Relaxed crystal structures

Hf2BeB (Amm2), relaxed in r2SCAN:
{"group": "Amm2", "cell": {"a": 3.379, "b": 3.548, "c": 9.425}, "sites": [["Hf", "2a", 0, 0, 0.15], ["Hf", "2b", 0.5, 0, 0.8664], ["B", "2a", 0, 0, 0.4446], ["Be", "2b", 0.5, 0, 0.562]]}

Hf2BeB (Amm2), relaxed in PBEsol:
{"group": "Amm2", "cell": {"a": 3.357, "b": 3.52, "c": 9.344}, "sites": [["Hf", "2a", 0, 0, 0.15], ["Hf", "2b", 0.5, 0, 0.8651], ["B", "2a", 0, 0, 0.4438], ["Be", "2b", 0.5, 0, 0.5611]]}

Hf3B2O (P3m1), relaxed in r2SCAN:
{"group": "P3m1", "cell": {"a": 3.15, "c": 8.815}, "sites": [["Hf", "1a", 0, 0, 0.197], ["Hf", "1a", 0, 0, 0.8102], ["Hf", "1b", "1/3", "2/3", 0.5256], ["B", "1b", "1/3", "2/3", 0.0075], ["B", "1c", "2/3", "1/3", 0.0033], ["O", "1c", "2/3", "1/3", 0.3613]]}

HfB (I41/amd), relaxed in r2SCAN:
{"group": "I4_1/amd", "origin": 1, "cell": {"a": 3.354, "c": 18.373}, "sites": [["Hf", "8e", 0, 0, 0.3038], ["B", "8e", 0, 0, 0.1539]]}
